Relaxed surfaces of LaMoO5 (P21/c)

Miller indices refer to the conventional cell with roughly a = 5.5 Å, b = 13.2 Å, c = 7.2 Å, beta = 115.0°. A slab's termination, or an adsorbate's site, needn't be the most stable one. Unless it was free, the lattice is the bulk crystal's, which may come from another functional.

A (010) slab (4 La, 4 Mo and 20 O atoms), relaxed in r2SCAN:
28
Lattice="5.4172 0 0 2.3257 6.462 0 0 0 28.7631" pbc="T T F"
O 3.201 1.576 7.968
O 3.874 5.984 8.926
Mo 2.612 0.854 9.381
O 4.047 0.208 10.327
O 1.668 2.151 10.253
La 2.358 4.565 10.302
O 4.346 3.331 10.563
O 3.647 6.142 11.78
O 3.774 3.542 11.917
La 5.377 1.759 12.019
O 6.264 4.31 12.218
Mo 5.007 5.452 12.823
O 3.585 0.444 13.156
O 5.977 1.675 14.385
O 4.431 4.906 14.378
O 2.039 3.675 15.607
Mo 1.135 2.221 15.94
O 2.392 1.079 16.545
La 3.831 4.99 16.744
O 5.32 0.311 16.846
O 5.193 2.911 16.983
O 0.474 0.1 18.2
O 2.501 3.439 18.436
La 3.904 1.334 18.461
O 5.539 5.382 18.51
Mo 6.484 4.085 19.382
O 5.42 2.753 19.837
O 7.073 4.807 20.795

A (100) slab (12 La, 12 Mo and 60 O atoms), relaxed in r2SCAN:
84
Lattice="7.1634 0 0 0 13.1102 0 0 0 32.4078" pbc="T T F"
O 4.735 8.28 7.863
O 1.153 11.385 7.863
O 0.007 7.539 9.106
O 3.589 12.127 9.106
Mo 5.54 8.195 9.35
Mo 1.958 11.471 9.35
O 2.087 9.822 10.019
O 5.669 9.843 10.019
O 4.46 7.12 10.422
O 0.878 12.546 10.422
La 1.905 7.547 10.624
La 5.487 12.119 10.624
O 3.93 0.784 11.445
O 0.348 5.771 11.445
O 7.155 7.121 11.949
O 3.573 12.544 11.949
La 1.679 0.835 12.294
La 5.261 5.721 12.294
O 6.352 0.666 12.442
O 2.771 5.889 12.442
O 1.322 3.278 12.451
O 4.904 3.277 12.451
O 2.462 8.756 12.73
O 6.043 10.909 12.73
Mo 5.134 1.744 13.296
Mo 1.552 4.811 13.296
O 4.863 7.616 13.744
O 1.282 12.049 13.744
O 3.59 1.128 14.01
O 0.008 5.427 14.01
Mo 3.278 8.342 14.205
Mo 6.86 11.324 14.205
O 6.047 2.113 14.734
O 2.465 4.442 14.734
O 0.013 9.812 15.01
O 3.595 9.853 15.01
O 2.111 7.317 15.144
O 5.693 12.349 15.144
La 6.77 7.444 15.48
La 3.189 12.221 15.48
O 1.448 0.668 15.95
O 5.03 5.887 15.95
O 4.621 7.223 16.458
O 1.039 12.442 16.458
La 6.462 0.889 16.928
La 2.881 5.666 16.928
O 3.958 0.762 17.264
O 0.377 5.794 17.264
O 2.474 3.298 17.398
O 6.056 3.257 17.398
O 0.023 8.668 17.674
O 3.604 10.997 17.674
Mo 2.791 1.786 18.203
Mo 6.373 4.769 18.203
O 2.479 7.683 18.398
O 6.061 11.982 18.398
O 1.206 1.061 18.664
O 4.788 5.494 18.664
Mo 0.935 8.299 19.112
Mo 4.517 11.366 19.112
O 3.608 2.201 19.678
O 0.026 4.354 19.678
O 6.88 7.221 19.965
O 1.165 9.832 19.957
O 4.747 9.833 19.957
O 3.299 12.444 19.965
La 4.391 7.39 20.114
La 0.809 12.276 20.114
O 6.078 0.566 20.459
O 2.496 5.989 20.459
O 2.139 7.339 20.962
O 5.721 12.326 20.962
La 4.164 0.992 21.784
La 0.582 5.564 21.784
O 1.609 0.565 21.986
O 5.191 5.991 21.986
O 0.401 3.288 22.388
O 3.982 3.267 22.388
Mo 0.53 1.639 23.058
Mo 4.111 4.916 23.058
O 6.062 0.983 23.302
O 2.481 5.572 23.302
O 1.334 1.725 24.544
O 4.916 4.83 24.544

A (102) slab (20 La, 20 Mo and 100 O atoms), relaxed in r2SCAN with the first 60 atoms held:
140
Lattice="13.1102 0 0 0 15.3522 0 0 0 28.6831" pbc="T T F"
O 5.878 4.607 12.019
O 0.677 12.283 12.019
O 7.232 5.221 12.104
O 12.433 12.897 12.104
Mo 4.812 0.085 12.345
O 0.74 6.244 12.32
Mo 1.743 7.761 12.345
O 5.815 13.92 12.32
O 12.129 0.557 12.39
O 11.012 6.71 12.38
O 7.537 8.233 12.39
O 8.654 14.387 12.38
O 9.826 2.292 12.57
O 9.839 9.968 12.57
La 7.454 2.941 12.682
La 12.211 10.617 12.682
La 0.899 4.125 13.721
La 5.656 11.801 13.721
O 3.271 4.774 13.833
O 3.284 12.45 13.833
O 4.457 0.355 14.023
O 5.574 6.509 14.013
O 2.098 8.032 14.023
O 0.981 14.185 14.013
O 7.295 0.822 14.083
Mo 11.367 6.981 14.058
O 12.37 8.498 14.083
Mo 8.298 14.657 14.058
O 0.677 1.845 14.299
O 5.878 9.521 14.299
O 12.433 2.459 14.384
O 7.232 10.135 14.384
O 5.815 3.482 14.601
Mo 4.812 4.999 14.625
O 0.74 11.158 14.601
Mo 1.743 12.675 14.625
O 8.654 3.948 14.661
O 12.129 5.471 14.67
O 11.012 11.624 14.661
O 7.537 13.147 14.67
O 9.826 7.206 14.851
O 9.839 14.882 14.851
La 12.211 0.179 14.962
La 7.454 7.855 14.962
La 5.656 1.363 16.001
La 0.899 9.039 16.001
O 3.284 2.012 16.113
O 3.271 9.688 16.113
O 0.981 3.747 16.293
Mo 8.298 4.219 16.338
O 4.457 5.269 16.303
O 5.574 11.423 16.293
Mo 11.367 11.895 16.338
O 2.098 12.946 16.303
O 7.295 5.736 16.363
O 12.37 13.412 16.363
O 0.677 6.759 16.58
O 5.878 14.435 16.58
O 12.433 7.373 16.664
O 7.232 15.049 16.664
O 8.087 4.224 7.71
O 11.578 11.9 7.71
La 5.806 1.912 9.278
O 3.541 2.681 9.3
Mo 8.179 4.722 9.339
La 0.749 9.588 9.278
O 3.015 10.357 9.3
Mo 11.487 12.398 9.339
O 7.292 0.147 9.443
O 12.373 7.823 9.443
O 0.925 4.146 9.487
O 7 6.037 9.49
O 0.655 7.283 9.459
O 5.63 11.822 9.487
O 12.666 13.713 9.49
O 5.9 14.959 9.459
O 9.861 5.159 9.767
O 9.805 12.835 9.767
O 1.07 1.31 10.058
O 11.068 1.928 10.142
Mo 1.939 2.844 10.126
O 5.485 8.986 10.058
O 8.598 9.604 10.142
Mo 4.616 10.521 10.126
O 7.56 3.201 10.194
O 12.105 10.877 10.194
La 12.2 5.626 10.374
La 7.465 13.302 10.374
La 5.79 6.939 11.399
La 0.765 14.615 11.399
O 3.256 7.467 11.526
O 3.3 15.143 11.526
O 5.634 1.542 11.641
O 0.921 9.218 11.641
Mo 11.386 2.117 11.795
O 2.219 3.176 11.816
Mo 8.28 9.793 11.795
O 4.336 10.852 11.816
O 12.348 3.684 11.872
O 7.317 11.36 11.872
O 0.762 0.62 16.811
O 5.793 8.296 16.811
O 10.891 1.128 16.867
Mo 1.725 2.186 16.888
O 8.774 8.804 16.867
Mo 4.83 9.862 16.888
O 7.476 2.762 17.042
O 12.189 10.438 17.042
O 9.811 4.513 17.157
O 9.855 12.189 17.157
La 12.346 5.041 17.284
La 7.32 12.717 17.284
La 5.645 6.354 18.309
La 0.91 14.03 18.309
O 5.55 1.103 18.489
O 2.042 2.376 18.541
O 1.005 8.779 18.489
O 4.513 10.052 18.541
Mo 11.171 1.459 18.557
O 12.04 2.993 18.625
Mo 8.494 9.135 18.557
O 7.625 10.67 18.625
O 3.306 6.821 18.916
O 3.249 14.497 18.916
O 12.185 0.158 19.197
O 5.818 4.157 19.24
O 7.21 4.697 19.224
O 0.445 5.943 19.193
O 7.48 7.834 19.197
O 0.737 11.833 19.24
O 12.455 12.373 19.224
O 6.111 13.619 19.193
Mo 1.623 7.258 19.344
Mo 4.932 14.934 19.344
O 9.57 1.623 19.383
La 7.304 2.391 19.405
O 10.096 9.299 19.383
La 12.361 10.067 19.405
O 5.023 0.08 20.973
O 1.532 7.756 20.973

A (110) slab (12 La, 12 Mo and 60 O atoms), relaxed in r2SCAN with the first 32 atoms held:
84
Lattice="7.1634 0 0 2.3379 13.9914 0 0 0 29.1455" pbc="T T F"
O 2.35 6.049 12.152
O 4.737 9.33 12.167
O 3.791 0.714 12.445
O 5.71 13.278 12.399
O 4.764 4.661 12.676
O 7.151 7.942 12.692
O 8.319 11.54 12.991
Mo 5.596 8.485 13.417
La 1.665 0.571 13.464
O 6.302 0.328 13.661
O 4.443 7.201 13.989
O 7.373 5.588 14.262
La 1.917 7.256 14.297
O 3.569 12.245 14.296
Mo 2.015 11.361 14.489
O 2.346 9.653 14.657
O 5.928 9.665 14.662
O 1.235 2.619 14.761
O 4.817 2.631 14.765
Mo 5.149 0.924 14.934
O 3.594 0.039 15.127
La 5.247 5.029 15.126
O 6.954 6.697 15.161
O 2.721 5.084 15.434
O 8.024 11.957 15.762
Mo 1.567 3.8 16.006
La 5.498 11.714 15.958
O 6.008 0.745 16.432
O 7.176 4.342 16.731
O 2.399 7.623 16.747
O 3.372 11.571 16.978
O 3.791 12.998 17.024
O 7.136 10.785 7.4
O 5.683 2.383 7.528
O 2.409 9.629 8.256
O 6.016 3.363 8.484
O 3.314 13.173 8.616
Mo 7.925 10.104 8.734
La 3.989 2.273 8.996
O 1.474 2.326 9.107
O 6.811 8.701 9.282
La 4.278 8.991 9.662
O 5.814 13.964 9.699
O 2.694 7.152 9.817
O 8.03 11.345 10
Mo 4.289 12.996 9.985
O 3.609 4.406 10.132
O 4.717 11.279 10.077
Mo 7.376 2.722 10.26
O 5.916 1.569 10.356
O 7.165 4.479 10.46
La 7.622 6.779 10.576
O 2.314 8.268 10.721
O 5.112 6.833 10.923
La 7.819 13.38 11.242
Mo 3.921 5.548 11.413
O 3.169 13.465 11.352
O 0.958 2.279 11.802
O 2.401 2.9 17.25
O 4.828 6.381 17.173
O 5.665 9.755 17.633
Mo 3.238 6.66 17.958
La 8.76 13.049 18.028
O 6.291 12.583 18.3
O 1.995 5.407 18.422
O 4.803 4.07 18.543
La 6.683 5.513 18.715
O 8.369 10.554 18.917
Mo 6.825 9.575 19
La 3.571 10.076 18.964
O 7.241 7.874 19.189
O 3.491 7.775 19.319
O 2.46 0.971 19.363
O 4.413 5.183 19.445
O 6.228 0.908 19.474
La 2.841 3.308 19.616
Mo 5.169 13.256 19.586
O 3.608 12.306 19.708
O 7.46 3.596 20.051
O 5.688 10.037 20.26
Mo 6.351 2.229 20.667
O 6.01 13.121 21.042
O 4.712 2.761 21.088
O 7.115 1.624 22.051
